Relaxed structures from a DFT study of an adlayer of SiH3 on Si-terminated TaSi2(10-12)

They can include metastable forms and reference structures, such as a clean host or a free molecule. Learned potentials proposed many of the starting structures, and made any amorphous part.

A slab (H3Si61Ta27), relaxed in rev-vdW-DF2 with the first 45 atoms held:
91
Lattice="14.3049 0 0 -4.6427 10.6756 0 0 0 25" pbc="T T F"
Si 10.787 1.638 6
Si 6.519 2.264 6.038
Si -0.298 5.197 6
Si 9.74 5.822 6.038
Si 2.923 8.755 6
Si -1.344 9.381 6.038
Si 13.721 0.529 6.488
Si 2.636 4.087 6.488
Si 5.857 7.646 6.488
Ta 8.317 0.564 6.88
Si 4.068 1.101 6.86
Ta 11.538 4.123 6.88
Si 7.289 4.66 6.86
Ta 0.454 7.681 6.88
Si 10.509 8.218 6.86
Ta 0.257 3.004 7.31
Ta 3.478 6.563 7.31
Ta 6.698 10.121 7.31
Ta 1.67 0.107 7.74
Ta 4.891 3.665 7.74
Ta 8.112 7.224 7.74
Si 9.069 3.049 7.759
Si -2.015 6.607 7.759
Si 1.205 10.166 7.759
Si 12.182 1.921 8.132
Si 1.098 5.48 8.132
Si 4.319 9.038 8.132
Si 6.761 2.045 8.581
Si 2.493 2.671 8.62
Si 9.981 5.604 8.581
Si 5.714 6.229 8.62
Si -1.103 9.162 8.581
Si 8.935 9.788 8.62
Si 9.695 0.936 9.069
Si -1.389 4.494 9.069
Si 1.831 8.053 9.069
Si 0.042 1.508 9.442
Si 3.263 5.067 9.442
Si 6.483 8.625 9.442
Ta 4.291 0.971 9.461
Ta 7.512 4.53 9.461
Ta 10.733 8.088 9.461
Ta 10.536 3.411 9.891
Ta -0.548 6.97 9.891
Ta 2.672 10.528 9.891
Ta 11.944 0.516 10.305
Si 5.061 3.461 10.333
Ta 0.864 4.082 10.303
Si 8.262 7.004 10.315
Ta 4.089 7.632 10.307
Si -2.831 10.553 10.298
Si 8.172 2.327 10.743
Si 11.397 5.889 10.688
Si 0.315 9.437 10.695
Si 2.694 2.455 11.204
Si 12.783 3.077 11.157
Si 1.692 6.636 11.176
Si 4.909 10.202 11.169
Si 5.914 5.982 11.256
Si 9.138 9.574 11.258
Si 5.664 1.342 11.641
Si 8.883 4.916 11.701
Si -2.219 8.477 11.715
Ta 0.293 1.405 12.019
Ta 3.497 4.969 12.033
Ta 6.711 8.527 12.028
Si 10.419 1.913 12.191
Si -0.679 5.482 12.204
Si 2.545 9.041 12.228
Ta 3.299 0.244 12.349
Ta 9.769 7.348 12.39
Ta 6.548 3.763 12.554
Ta 11.161 4.478 12.824
Ta 0.042 8.023 12.84
Si 12.22 0.283 12.946
Ta 7.906 0.945 12.958
Si 1.111 3.819 12.951
Si 4.324 7.361 12.96
Si 4.097 2.683 13.228
Si 7.391 6.287 13.198
Si -3.718 9.787 13.239
Si 12.812 2.673 13.564
Si 8.994 3.364 13.608
Si 1.641 6.18 13.584
Si -2.213 6.875 13.621
Si 4.885 9.715 13.57
Si 0.897 10.409 13.576
H 6.527 3.78 14.465
Si 6.186 2.08 14.558
H 7.801 1.444 14.795
H 5.948 2.14 16.033

A slab (H3Si61Ta27), relaxed in rev-vdW-DF2 with the first 45 atoms held:
91
Lattice="14.3049 0 0 -4.6427 10.6756 0 0 0 25" pbc="T T F"
Si 10.787 1.638 6
Si 6.519 2.264 6.038
Si -0.298 5.197 6
Si 9.74 5.822 6.038
Si 2.923 8.755 6
Si -1.344 9.381 6.038
Si 13.721 0.529 6.488
Si 2.636 4.087 6.488
Si 5.857 7.646 6.488
Ta 8.317 0.564 6.88
Si 4.068 1.101 6.86
Ta 11.538 4.123 6.88
Si 7.289 4.66 6.86
Ta 0.454 7.681 6.88
Si 10.509 8.218 6.86
Ta 0.257 3.004 7.31
Ta 3.478 6.563 7.31
Ta 6.698 10.121 7.31
Ta 1.67 0.107 7.74
Ta 4.891 3.665 7.74
Ta 8.112 7.224 7.74
Si 9.069 3.049 7.759
Si -2.015 6.607 7.759
Si 1.205 10.166 7.759
Si 12.182 1.921 8.132
Si 1.098 5.48 8.132
Si 4.319 9.038 8.132
Si 6.761 2.045 8.581
Si 2.493 2.671 8.62
Si 9.981 5.604 8.581
Si 5.714 6.229 8.62
Si -1.103 9.162 8.581
Si 8.935 9.788 8.62
Si 9.695 0.936 9.069
Si -1.389 4.494 9.069
Si 1.831 8.053 9.069
Si 0.042 1.508 9.442
Si 3.263 5.067 9.442
Si 6.483 8.625 9.442
Ta 4.291 0.971 9.461
Ta 7.512 4.53 9.461
Ta 10.733 8.088 9.461
Ta 10.536 3.411 9.891
Ta -0.548 6.97 9.891
Ta 2.672 10.528 9.891
Ta 11.956 0.508 10.302
Si 5.045 3.442 10.309
Ta 0.863 4.069 10.297
Si 8.274 7.004 10.329
Ta 4.082 7.634 10.298
Si -2.808 10.569 10.311
Si 8.179 2.326 10.694
Si 11.395 5.889 10.702
Si 0.314 9.441 10.694
Si 12.767 3.09 11.172
Si 5.916 6.005 11.217
Si 1.694 6.641 11.168
Si 4.909 10.206 11.177
Si 2.704 2.459 11.255
Si 9.138 9.56 11.311
Si 5.656 1.366 11.711
Si 8.863 4.921 11.724
Si -2.24 8.47 11.763
Ta 0.274 1.438 12.006
Ta 3.509 4.967 12.02
Ta 6.707 8.524 12.019
Si 10.393 1.922 12.202
Si -0.664 5.469 12.179
Si 2.541 9.041 12.202
Ta 3.349 0.231 12.377
Ta 6.543 3.786 12.384
Ta 9.756 7.317 12.459
Ta 7.914 0.918 12.839
Ta 11.134 4.462 12.837
Ta 0.05 8.031 12.835
Si 12.185 0.265 12.942
Si 1.137 3.819 12.945
Si 4.342 7.378 12.941
Si 4.146 2.665 13.242
Si 7.28 6.22 13.23
Si -3.651 9.936 13.251
Si 12.758 2.637 13.576
Si 8.87 3.309 13.619
Si 1.683 6.201 13.567
Si -2.149 6.792 13.614
Si 4.867 9.738 13.58
Si 1.01 10.427 13.609
H 9.283 7.261 14.402
Si 9.814 8.652 14.99
H 8.553 9.159 15.611
H -3.498 8.243 16.024

A slab (H3Si61Ta27), relaxed in rev-vdW-DF2 with the first 45 atoms held:
91
Lattice="14.3049 0 0 -4.6427 10.6756 0 0 0 25" pbc="T T F"
Si 10.787 1.638 6
Si 6.519 2.264 6.038
Si -0.298 5.197 6
Si 9.74 5.822 6.038
Si 2.923 8.755 6
Si -1.344 9.381 6.038
Si 13.721 0.529 6.488
Si 2.636 4.087 6.488
Si 5.857 7.646 6.488
Ta 8.317 0.564 6.88
Si 4.068 1.101 6.86
Ta 11.538 4.123 6.88
Si 7.289 4.66 6.86
Ta 0.454 7.681 6.88
Si 10.509 8.218 6.86
Ta 0.257 3.004 7.31
Ta 3.478 6.563 7.31
Ta 6.698 10.121 7.31
Ta 1.67 0.107 7.74
Ta 4.891 3.665 7.74
Ta 8.112 7.224 7.74
Si 9.069 3.049 7.759
Si -2.015 6.607 7.759
Si 1.205 10.166 7.759
Si 12.182 1.921 8.132
Si 1.098 5.48 8.132
Si 4.319 9.038 8.132
Si 6.761 2.045 8.581
Si 2.493 2.671 8.62
Si 9.981 5.604 8.581
Si 5.714 6.229 8.62
Si -1.103 9.162 8.581
Si 8.935 9.788 8.62
Si 9.695 0.936 9.069
Si -1.389 4.494 9.069
Si 1.831 8.053 9.069
Si 0.042 1.508 9.442
Si 3.263 5.067 9.442
Si 6.483 8.625 9.442
Ta 4.291 0.971 9.461
Ta 7.512 4.53 9.461
Ta 10.733 8.088 9.461
Ta 10.536 3.411 9.891
Ta -0.548 6.97 9.891
Ta 2.672 10.528 9.891
Ta 11.94 0.506 10.288
Ta 0.86 4.064 10.32
Si 8.281 7.008 10.305
Ta 4.091 7.622 10.336
Si -2.83 10.559 10.303
Si 5.038 3.456 10.374
Si 8.184 2.318 10.694
Si 11.399 5.882 10.693
Si 0.335 9.439 10.691
Si 2.768 2.453 11.115
Si 12.773 3.058 11.162
Si 5.996 6.041 11.161
Si 1.707 6.634 11.204
Si 4.901 10.196 11.178
Si 9.149 9.587 11.256
Si 5.625 1.385 11.75
Si 8.883 4.909 11.729
Si -2.218 8.464 11.713
Ta 0.312 1.405 12.042
Ta 6.738 8.556 12.012
Ta 3.481 4.934 12.142
Si 10.403 1.915 12.191
Si -0.73 5.519 12.159
Si 2.525 9.036 12.215
Ta 3.305 0.173 12.361
Ta 6.603 3.835 12.405
Ta 9.773 7.35 12.379
Ta 7.909 0.925 12.847
Ta 11.142 4.472 12.84
Ta 0.046 8.02 12.832
Si 12.233 0.308 12.927
Si 1.004 3.841 12.991
Si 4.402 7.457 12.98
Si 7.379 6.315 13.208
Si -3.725 9.742 13.254
Si 2.922 2.413 13.486
Si 12.837 2.71 13.577
Si 8.927 3.284 13.633
Si 1.559 6.145 13.632
Si -2.226 6.865 13.622
Si 4.943 9.819 13.604
Si 1.007 10.399 13.616
H 3.661 4.697 14.002
Si 5.253 5.259 14.092
H 5.881 3.675 14.187
H 5.12 5.473 15.565

A slab (H3Si61Ta27), relaxed in rev-vdW-DF2 with the first 45 atoms held:
91
Lattice="14.3049 0 0 -4.6427 10.6756 0 0 0 25" pbc="T T F"
Si 10.787 1.638 6
Si 6.519 2.264 6.038
Si -0.298 5.197 6
Si 9.74 5.822 6.038
Si 2.923 8.755 6
Si -1.344 9.381 6.038
Si 13.721 0.529 6.488
Si 2.636 4.087 6.488
Si 5.857 7.646 6.488
Ta 8.317 0.564 6.88
Si 4.068 1.101 6.86
Ta 11.538 4.123 6.88
Si 7.289 4.66 6.86
Ta 0.454 7.681 6.88
Si 10.509 8.218 6.86
Ta 0.257 3.004 7.31
Ta 3.478 6.563 7.31
Ta 6.698 10.121 7.31
Ta 1.67 0.107 7.74
Ta 4.891 3.665 7.74
Ta 8.112 7.224 7.74
Si 9.069 3.049 7.759
Si -2.015 6.607 7.759
Si 1.205 10.166 7.759
Si 12.182 1.921 8.132
Si 1.098 5.48 8.132
Si 4.319 9.038 8.132
Si 6.761 2.045 8.581
Si 2.493 2.671 8.62
Si 9.981 5.604 8.581
Si 5.714 6.229 8.62
Si -1.103 9.162 8.581
Si 8.935 9.788 8.62
Si 9.695 0.936 9.069
Si -1.389 4.494 9.069
Si 1.831 8.053 9.069
Si 0.042 1.508 9.442
Si 3.263 5.067 9.442
Si 6.483 8.625 9.442
Ta 4.291 0.971 9.461
Ta 7.512 4.53 9.461
Ta 10.733 8.088 9.461
Ta 10.536 3.411 9.891
Ta -0.548 6.97 9.891
Ta 2.672 10.528 9.891
Ta 11.947 0.505 10.293
Si 5.039 3.454 10.34
Ta 0.859 4.065 10.296
Si 8.28 7.007 10.309
Ta 4.097 7.627 10.342
Si -2.825 10.559 10.305
Si 8.181 2.329 10.704
Si 11.394 5.88 10.695
Si 0.32 9.434 10.691
Si 2.68 2.445 11.247
Si 12.771 3.067 11.161
Si 5.999 6.031 11.187
Si 1.709 6.634 11.188
Si 4.897 10.208 11.182
Si 9.156 9.577 11.255
Si 5.671 1.338 11.693
Si -2.218 8.468 11.708
Si 8.843 4.902 11.757
Ta 0.278 1.4 12.024
Ta 6.739 8.57 11.99
Si 10.403 1.923 12.198
Ta 3.517 4.946 12.178
Si -0.696 5.483 12.184
Si 2.526 9.033 12.211
Ta 3.324 0.2 12.363
Ta 9.775 7.343 12.391
Ta 6.5 3.794 12.466
Ta 7.922 0.908 12.841
Ta 11.123 4.469 12.835
Ta 0.04 8.024 12.838
Si 12.2 0.282 12.933
Si 1.076 3.82 12.937
Si 4.403 7.509 12.984
Si 4.106 2.523 13.23
Si 7.387 6.369 13.24
Si -3.715 9.775 13.245
Si 12.77 2.656 13.564
Si 8.887 3.274 13.632
Si 1.594 6.168 13.6
Si -2.221 6.862 13.611
Si 4.968 9.825 13.612
Si 1.01 10.412 13.616
H 3.692 4.767 14.039
Si 5.298 5.438 14.126
H 5.961 3.838 14.298
H 5.118 5.595 15.602

A slab (H3Si61Ta27), relaxed in rev-vdW-DF2 with the first 45 atoms held:
91
Lattice="14.3049 0 0 -4.6427 10.6756 0 0 0 25" pbc="T T F"
Si 10.787 1.638 6
Si 6.519 2.264 6.038
Si -0.298 5.197 6
Si 9.74 5.822 6.038
Si 2.923 8.755 6
Si -1.344 9.381 6.038
Si 13.721 0.529 6.488
Si 2.636 4.087 6.488
Si 5.857 7.646 6.488
Ta 8.317 0.564 6.88
Si 4.068 1.101 6.86
Ta 11.538 4.123 6.88
Si 7.289 4.66 6.86
Ta 0.454 7.681 6.88
Si 10.509 8.218 6.86
Ta 0.257 3.004 7.31
Ta 3.478 6.563 7.31
Ta 6.698 10.121 7.31
Ta 1.67 0.107 7.74
Ta 4.891 3.665 7.74
Ta 8.112 7.224 7.74
Si 9.069 3.049 7.759
Si -2.015 6.607 7.759
Si 1.205 10.166 7.759
Si 12.182 1.921 8.132
Si 1.098 5.48 8.132
Si 4.319 9.038 8.132
Si 6.761 2.045 8.581
Si 2.493 2.671 8.62
Si 9.981 5.604 8.581
Si 5.714 6.229 8.62
Si -1.103 9.162 8.581
Si 8.935 9.788 8.62
Si 9.695 0.936 9.069
Si -1.389 4.494 9.069
Si 1.831 8.053 9.069
Si 0.042 1.508 9.442
Si 3.263 5.067 9.442
Si 6.483 8.625 9.442
Ta 4.291 0.971 9.461
Ta 7.512 4.53 9.461
Ta 10.733 8.088 9.461
Ta 10.536 3.411 9.891
Ta -0.548 6.97 9.891
Ta 2.672 10.528 9.891
Ta 11.951 0.51 10.305
Si 5.039 3.435 10.31
Ta 0.865 4.072 10.301
Si 8.286 7.01 10.336
Ta 4.081 7.637 10.298
Si -2.821 10.559 10.315
Si 8.178 2.327 10.701
Si 11.386 5.89 10.72
Si 0.309 9.446 10.69
Si 12.784 3.067 11.16
Si 5.908 6.001 11.183
Si 1.698 6.636 11.161
Si 4.909 10.197 11.175
Si 2.7 2.454 11.262
Si 9.139 9.546 11.253
Si 5.64 1.357 11.719
Si 8.849 4.927 11.7
Si -2.226 8.468 11.723
Ta 0.282 1.405 12.027
Ta 3.505 4.962 12.021
Ta 6.709 8.524 12.022
Si 10.429 1.897 12.204
Si -0.67 5.457 12.175
Si 2.537 9.037 12.199
Ta 3.32 0.223 12.394
Ta 6.524 3.793 12.388
Ta 9.764 7.325 12.518
Ta 7.903 0.888 12.839
Ta 0.068 8.033 12.826
Si 1.132 3.832 12.944
Ta 11.104 4.484 12.868
Si 4.352 7.366 12.938
Si 12.219 0.243 12.959
Si 4.145 2.665 13.247
Si 7.178 6.245 13.218
Si -3.725 9.829 13.225
Si 8.844 3.233 13.529
Si 12.752 2.642 13.569
Si 1.714 6.224 13.565
Si -2.091 6.856 13.597
Si 4.863 9.725 13.58
Si 1.002 10.429 13.621
H 9.542 7.294 14.461
Si 9.86 5.74 14.861
H 8.507 5.415 15.445
H 10.704 6.07 16.059

A slab (H12Si64Ta27), relaxed in rev-vdW-DF2 with the first 45 atoms held:
103
Lattice="14.3049 0 0 -4.6427 10.6756 0 0 0 25" pbc="T T F"
Si 10.787 1.638 6
Si 6.519 2.264 6.038
Si -0.298 5.197 6
Si 9.74 5.822 6.038
Si 2.923 8.755 6
Si -1.344 9.381 6.038
Si 13.721 0.529 6.488
Si 2.636 4.087 6.488
Si 5.857 7.646 6.488
Ta 8.317 0.564 6.88
Si 4.068 1.101 6.86
Ta 11.538 4.123 6.88
Si 7.289 4.66 6.86
Ta 0.454 7.681 6.88
Si 10.509 8.218 6.86
Ta 0.257 3.004 7.31
Ta 3.478 6.563 7.31
Ta 6.698 10.121 7.31
Ta 1.67 0.107 7.74
Ta 4.891 3.665 7.74
Ta 8.112 7.224 7.74
Si 9.069 3.049 7.759
Si -2.015 6.607 7.759
Si 1.205 10.166 7.759
Si 12.182 1.921 8.132
Si 1.098 5.48 8.132
Si 4.319 9.038 8.132
Si 6.761 2.045 8.581
Si 2.493 2.671 8.62
Si 9.981 5.604 8.581
Si 5.714 6.229 8.62
Si -1.103 9.162 8.581
Si 8.935 9.788 8.62
Si 9.695 0.936 9.069
Si -1.389 4.494 9.069
Si 1.831 8.053 9.069
Si 0.042 1.508 9.442
Si 3.263 5.067 9.442
Si 6.483 8.625 9.442
Ta 4.291 0.971 9.461
Ta 7.512 4.53 9.461
Ta 10.733 8.088 9.461
Ta 10.536 3.411 9.891
Ta -0.548 6.97 9.891
Ta 2.672 10.528 9.891
Ta 11.953 0.501 10.288
Si 5.04 3.457 10.325
Ta 0.86 4.057 10.29
Si 8.288 7.008 10.321
Ta 4.092 7.626 10.331
Si -2.802 10.569 10.316
Si 8.176 2.311 10.693
Si 11.383 5.88 10.715
Si 0.306 9.432 10.689
Si 12.753 3.077 11.155
Si 6.002 6.042 11.162
Si 1.703 6.635 11.167
Si 4.896 10.204 11.177
Si 2.665 2.428 11.282
Si 9.143 9.558 11.274
Si 5.653 1.31 11.727
Si -2.231 8.458 11.723
Si 8.88 4.888 11.778
Ta 0.246 1.415 12.001
Ta 6.729 8.569 11.981
Si 10.367 1.937 12.216
Ta 3.515 4.972 12.166
Si -0.694 5.469 12.159
Si 2.521 9.009 12.168
Ta 3.327 0.178 12.431
Ta 6.482 3.804 12.443
Ta 9.752 7.327 12.468
Ta 7.91 0.866 12.805
Ta 0.038 8.007 12.826
Si 12.146 0.287 12.925
Si 1.06 3.819 12.936
Ta 11.17 4.477 12.892
Si 4.384 7.495 12.967
Si 4.168 2.655 13.19
Si 7.335 6.37 13.212
Si -3.686 9.907 13.22
Si 12.819 2.635 13.545
Si 8.731 3.189 13.642
Si 1.6 6.162 13.582
Si -2.149 6.852 13.603
Si 4.934 9.773 13.61
Si 1.079 10.332 13.624
H 3.675 4.796 14.019
Si 5.305 5.457 14.125
H 5.997 3.846 14.283
H 2.889 0.048 14.367
H 9.32 7.226 14.4
H 11.174 4.89 14.836
Si 3.361 1.469 14.977
Si 9.784 8.664 14.971
Si 9.863 4.158 15.4
H 2.067 1.924 15.577
H 5.097 5.551 15.606
H 8.493 9.124 15.572
H 4.346 1.069 16.023
H -3.542 8.286 16.035
H 9.186 5.298 16.088
H 10.43 3.195 16.385

A slab (H12Si64Ta27), relaxed in rev-vdW-DF2 with the first 45 atoms held:
103
Lattice="14.3049 0 0 -4.6427 10.6756 0 0 0 25" pbc="T T F"
Si 10.787 1.638 6
Si 6.519 2.264 6.038
Si -0.298 5.197 6
Si 9.74 5.822 6.038
Si 2.923 8.755 6
Si -1.344 9.381 6.038
Si 13.721 0.529 6.488
Si 2.636 4.087 6.488
Si 5.857 7.646 6.488
Ta 8.317 0.564 6.88
Si 4.068 1.101 6.86
Ta 11.538 4.123 6.88
Si 7.289 4.66 6.86
Ta 0.454 7.681 6.88
Si 10.509 8.218 6.86
Ta 0.257 3.004 7.31
Ta 3.478 6.563 7.31
Ta 6.698 10.121 7.31
Ta 1.67 0.107 7.74
Ta 4.891 3.665 7.74
Ta 8.112 7.224 7.74
Si 9.069 3.049 7.759
Si -2.015 6.607 7.759
Si 1.205 10.166 7.759
Si 12.182 1.921 8.132
Si 1.098 5.48 8.132
Si 4.319 9.038 8.132
Si 6.761 2.045 8.581
Si 2.493 2.671 8.62
Si 9.981 5.604 8.581
Si 5.714 6.229 8.62
Si -1.103 9.162 8.581
Si 8.935 9.788 8.62
Si 9.695 0.936 9.069
Si -1.389 4.494 9.069
Si 1.831 8.053 9.069
Si 0.042 1.508 9.442
Si 3.263 5.067 9.442
Si 6.483 8.625 9.442
Ta 4.291 0.971 9.461
Ta 7.512 4.53 9.461
Ta 10.733 8.088 9.461
Ta 10.536 3.411 9.891
Ta -0.548 6.97 9.891
Ta 2.672 10.528 9.891
Ta 11.948 0.506 10.288
Si 5.062 3.451 10.328
Ta 0.866 4.066 10.288
Si 8.284 7.011 10.32
Ta 4.089 7.62 10.29
Si -2.806 10.565 10.32
Si 8.168 2.324 10.709
Si 11.385 5.885 10.693
Si 0.307 9.431 10.695
Si 12.766 3.091 11.159
Si 1.682 6.647 11.171
Si 4.904 10.203 11.153
Si 2.697 2.443 11.264
Si 5.913 5.996 11.282
Si 9.132 9.553 11.268
Si 8.863 4.912 11.725
Si 5.664 1.339 11.784
Si -2.234 8.457 11.752
Ta 0.261 1.43 11.993
Ta 3.483 4.988 11.997
Ta 6.708 8.536 12
Si 10.411 1.904 12.175
Si -0.686 5.455 12.167
Si 2.522 9.041 12.197
Ta 3.304 0.21 12.455
Ta 6.542 3.766 12.465
Ta 9.764 7.315 12.455
Ta 11.136 4.454 12.827
Ta 0.041 7.984 12.812
Si 12.197 0.266 12.921
Ta 7.973 0.91 12.876
Si 1.097 3.807 12.925
Si 4.293 7.373 12.934
Si 4.138 2.8 13.242
Si 7.394 6.345 13.23
Si -3.708 9.911 13.214
Si 4.964 9.726 13.537
Si 12.758 2.628 13.563
Si 8.945 3.297 13.596
Si 1.632 6.136 13.575
Si -2.154 6.786 13.618
Si 0.945 10.29 13.638
H 2.824 0.093 14.36
H 6.091 3.643 14.383
H 9.312 7.229 14.383
H 8.098 1.28 14.801
Si 3.142 1.579 14.938
Si 6.56 5.085 14.972
Si 9.79 8.658 14.97
Si 6.808 0.515 15.393
H 1.78 1.981 15.401
H 5.262 5.52 15.578
H 8.498 9.099 15.583
H 7.537 4.695 16.033
H -3.522 8.274 16.017
H 3.982 1.209 16.113
H 6.246 1.644 16.184
H 2.763 10.161 16.29

A slab (H12Si64Ta27), relaxed in rev-vdW-DF2 with the first 45 atoms held:
103
Lattice="14.3049 0 0 -4.6427 10.6756 0 0 0 25" pbc="T T F"
Si 10.787 1.638 6
Si 6.519 2.264 6.038
Si -0.298 5.197 6
Si 9.74 5.822 6.038
Si 2.923 8.755 6
Si -1.344 9.381 6.038
Si 13.721 0.529 6.488
Si 2.636 4.087 6.488
Si 5.857 7.646 6.488
Ta 8.317 0.564 6.88
Si 4.068 1.101 6.86
Ta 11.538 4.123 6.88
Si 7.289 4.66 6.86
Ta 0.454 7.681 6.88
Si 10.509 8.218 6.86
Ta 0.257 3.004 7.31
Ta 3.478 6.563 7.31
Ta 6.698 10.121 7.31
Ta 1.67 0.107 7.74
Ta 4.891 3.665 7.74
Ta 8.112 7.224 7.74
Si 9.069 3.049 7.759
Si -2.015 6.607 7.759
Si 1.205 10.166 7.759
Si 12.182 1.921 8.132
Si 1.098 5.48 8.132
Si 4.319 9.038 8.132
Si 6.761 2.045 8.581
Si 2.493 2.671 8.62
Si 9.981 5.604 8.581
Si 5.714 6.229 8.62
Si -1.103 9.162 8.581
Si 8.935 9.788 8.62
Si 9.695 0.936 9.069
Si -1.389 4.494 9.069
Si 1.831 8.053 9.069
Si 0.042 1.508 9.442
Si 3.263 5.067 9.442
Si 6.483 8.625 9.442
Ta 4.291 0.971 9.461
Ta 7.512 4.53 9.461
Ta 10.733 8.088 9.461
Ta 10.536 3.411 9.891
Ta -0.548 6.97 9.891
Ta 2.672 10.528 9.891
Ta 11.941 0.514 10.289
Si 5.065 3.461 10.324
Ta 0.868 4.071 10.292
Si 8.27 7.007 10.296
Ta 4.09 7.619 10.295
Si -2.809 10.558 10.313
Si 8.172 2.328 10.709
Si 11.397 5.872 10.682
Si 0.312 9.426 10.707
Si 4.909 10.198 11.147
Si 12.778 3.078 11.163
Si 1.675 6.647 11.168
Si 9.146 9.578 11.201
Si 2.691 2.451 11.261
Si 5.92 6.01 11.313
Si 8.854 4.918 11.725
Si 5.669 1.358 11.757
Si -2.202 8.483 11.765
Ta 0.277 1.407 12.01
Ta 3.484 4.989 12.001
Ta 6.727 8.54 11.995
Si 10.412 1.897 12.171
Si -0.721 5.487 12.21
Si 2.524 9.043 12.201
Ta 3.279 0.23 12.44
Ta 9.759 7.36 12.353
Ta 6.542 3.774 12.463
Ta 11.119 4.433 12.799
Si 12.235 0.24 12.932
Ta 7.973 0.907 12.868
Si 1.06 3.816 12.93
Si 4.312 7.389 12.934
Ta 0.083 8.012 12.88
Si 4.126 2.797 13.236
Si -3.848 9.79 13.245
Si 7.446 6.366 13.251
Si 4.989 9.751 13.532
Si 12.715 2.585 13.562
Si 8.94 3.29 13.594
Si 1.693 6.134 13.553
Si -2.338 6.759 13.624
Si 0.945 10.368 13.596
H 2.797 0.096 14.349
H 6.083 3.666 14.382
H 8.084 1.258 14.802
H 0.107 8.405 14.824
Si 3.102 1.575 14.924
Si 6.579 5.088 14.976
Si 6.758 0.565 15.385
H 1.75 2 15.398
Si -1.194 7.673 15.406
H 5.288 5.538 15.588
H 7.548 4.68 16.035
H 3.947 1.217 16.101
H -1.843 8.812 16.119
H 6.236 1.725 16.162
H 2.659 10.195 16.298
H -0.604 6.697 16.366

A slab (H12Si64Ta27), relaxed in rev-vdW-DF2 with the first 45 atoms held:
103
Lattice="14.3049 0 0 -4.6427 10.6756 0 0 0 25" pbc="T T F"
Si 10.787 1.638 6
Si 6.519 2.264 6.038
Si -0.298 5.197 6
Si 9.74 5.822 6.038
Si 2.923 8.755 6
Si -1.344 9.381 6.038
Si 13.721 0.529 6.488
Si 2.636 4.087 6.488
Si 5.857 7.646 6.488
Ta 8.317 0.564 6.88
Si 4.068 1.101 6.86
Ta 11.538 4.123 6.88
Si 7.289 4.66 6.86
Ta 0.454 7.681 6.88
Si 10.509 8.218 6.86
Ta 0.257 3.004 7.31
Ta 3.478 6.563 7.31
Ta 6.698 10.121 7.31
Ta 1.67 0.107 7.74
Ta 4.891 3.665 7.74
Ta 8.112 7.224 7.74
Si 9.069 3.049 7.759
Si -2.015 6.607 7.759
Si 1.205 10.166 7.759
Si 12.182 1.921 8.132
Si 1.098 5.48 8.132
Si 4.319 9.038 8.132
Si 6.761 2.045 8.581
Si 2.493 2.671 8.62
Si 9.981 5.604 8.581
Si 5.714 6.229 8.62
Si -1.103 9.162 8.581
Si 8.935 9.788 8.62
Si 9.695 0.936 9.069
Si -1.389 4.494 9.069
Si 1.831 8.053 9.069
Si 0.042 1.508 9.442
Si 3.263 5.067 9.442
Si 6.483 8.625 9.442
Ta 4.291 0.971 9.461
Ta 7.512 4.53 9.461
Ta 10.733 8.088 9.461
Ta 10.536 3.411 9.891
Ta -0.548 6.97 9.891
Ta 2.672 10.528 9.891
Ta 11.94 0.503 10.289
Si 5.063 3.436 10.327
Ta 0.862 4.079 10.3
Si 8.28 7.009 10.316
Ta 4.091 7.631 10.296
Si -2.807 10.567 10.328
Si 8.176 2.322 10.711
Si 11.389 5.881 10.692
Si 0.309 9.424 10.694
Si 2.715 2.456 11.153
Si 12.778 3.078 11.157
Si 1.682 6.648 11.176
Si 9.118 9.545 11.243
Si 4.897 10.205 11.16
Si 5.904 5.993 11.278
Si 5.695 1.306 11.733
Si 8.867 4.904 11.718
Si -2.223 8.45 11.749
Ta 3.475 4.979 12.001
Ta 6.693 8.534 12.002
Ta 0.307 1.436 12.066
Si 10.407 1.902 12.173
Si -0.706 5.47 12.161
Si 2.51 9.048 12.222
Ta 6.554 3.762 12.446
Ta 9.762 7.304 12.434
Ta 3.261 0.268 12.478
Ta 11.136 4.446 12.824
Ta 0.041 7.99 12.815
Si 12.201 0.249 12.927
Ta 7.959 0.921 12.895
Si 1.065 3.91 12.923
Si 4.295 7.38 12.937
Si 4.164 2.762 13.101
Si 7.391 6.343 13.218
Si -3.755 9.815 13.171
Si 4.931 9.729 13.546
Si 12.733 2.611 13.572
Si 8.952 3.295 13.601
Si 1.651 6.167 13.598
Si -2.155 6.779 13.626
Si 0.876 10.319 13.639
Si 1.759 1.555 14.334
H 2.909 0.338 14.384
H 6.111 3.659 14.378
H 9.333 7.186 14.377
H 7.97 1.339 14.839
H 2.457 2.742 14.98
Si 6.571 5.088 14.966
Si 9.797 8.611 14.974
Si 6.661 0.602 15.402
H 0.987 0.979 15.493
H 5.274 5.532 15.569
H 8.512 9.052 15.599
H 7.552 4.704 16.026
H -3.493 8.237 16.001
H 5.984 1.738 16.096
H 2.584 10.31 16.383
